Relaxed structures from a DFT study of BCl3 adsorbed on a free monolayer of WS2

They can include metastable forms and reference structures, such as a clean host or a free molecule. Learned potentials proposed many of the starting structures, and made any amorphous part.

A slab (BCl3S32W16), relaxed in r2SCAN+rVV10 with the first atom held:
52
Lattice="12.6823 0 0 -6.3411 10.9832 0 0 0 24" pbc="T T F"
S 1.585 0.915 5
S 4.756 0.915 5.001
S 7.926 0.915 5.002
S 11.096 0.915 5.001
S -0.001 3.662 5
S 3.171 3.662 5
S 6.342 3.662 5.002
S 9.511 3.662 5.002
S -1.586 6.408 5.002
S 1.585 6.408 5.001
S 4.756 6.408 5.002
S 7.926 6.407 5.003
S -3.171 9.152 5.002
S 0 9.153 5.002
S 3.17 9.153 5.002
S 6.341 9.152 5.002
W -0.001 1.831 6.562
W 3.171 1.831 6.562
W 6.341 1.831 6.564
W 9.511 1.831 6.564
W -1.586 4.577 6.563
W 1.585 4.577 6.562
W 4.756 4.577 6.563
W 7.926 4.577 6.565
W -3.171 7.322 6.565
W 0 7.322 6.564
W 3.17 7.322 6.564
W 6.341 7.322 6.565
W -4.756 10.067 6.563
W -1.586 10.068 6.564
W 1.585 10.068 6.564
W 4.756 10.068 6.564
S 1.585 0.915 8.123
S 4.755 0.916 8.125
S 7.926 0.916 8.126
S 11.097 0.916 8.126
S -0.001 3.661 8.123
S 3.171 3.661 8.123
S 6.34 3.661 8.127
S 9.512 3.661 8.127
S -1.585 6.407 8.127
S 1.585 6.407 8.126
S 4.755 6.406 8.127
S 7.926 6.407 8.127
S -3.171 9.154 8.127
S -0.001 9.153 8.127
S 3.171 9.153 8.127
S 6.341 9.154 8.127
Cl 3.109 1.839 11.432
Cl 0.095 1.852 11.44
B 1.606 2.716 11.439
Cl 1.613 4.456 11.445

A slab (BCl3S32W16), relaxed in r2SCAN+rVV10 with the first atom held:
52
Lattice="12.6823 0 0 -6.3411 10.9832 0 0 0 24" pbc="T T F"
S 1.585 0.915 5
S 4.755 0.915 5.001
S 7.926 0.915 5
S 11.097 0.915 5.002
S 0 3.661 5
S 3.171 3.661 5.001
S 6.341 3.661 5.001
S 9.511 3.66 5
S -1.586 6.407 5.001
S 1.585 6.407 5.001
S 4.755 6.406 5.001
S 7.926 6.406 5.001
S -3.171 9.152 5.001
S -0.001 9.152 5.001
S 3.171 9.152 5
S 6.341 9.152 5
W 0.002 1.831 6.563
W 3.17 1.83 6.563
W 6.34 1.83 6.563
W 9.509 1.831 6.563
W -1.586 4.576 6.562
W 1.585 4.576 6.562
W 4.755 4.576 6.564
W 7.926 4.576 6.563
W -3.171 7.322 6.563
W 0 7.322 6.563
W 3.17 7.322 6.563
W 6.341 7.321 6.563
W -4.756 10.068 6.562
W -1.586 10.068 6.563
W 1.585 10.067 6.562
W 4.756 10.065 6.563
S 1.585 0.914 8.126
S 4.755 0.915 8.125
S 7.924 0.914 8.125
S 11.097 0.915 8.12
S 0 3.663 8.124
S 3.17 3.66 8.126
S 6.341 3.66 8.126
S 9.512 3.661 8.126
S -1.586 6.406 8.125
S 1.585 6.406 8.125
S 4.756 6.407 8.126
S 7.926 6.406 8.125
S -3.171 9.152 8.125
S 0 9.152 8.125
S 3.169 9.152 8.126
S 6.342 9.151 8.125
B 11.102 0.919 11.431
Cl 9.529 1.667 11.445
Cl -0.147 1.906 11.444
Cl 4.899 10.166 11.445
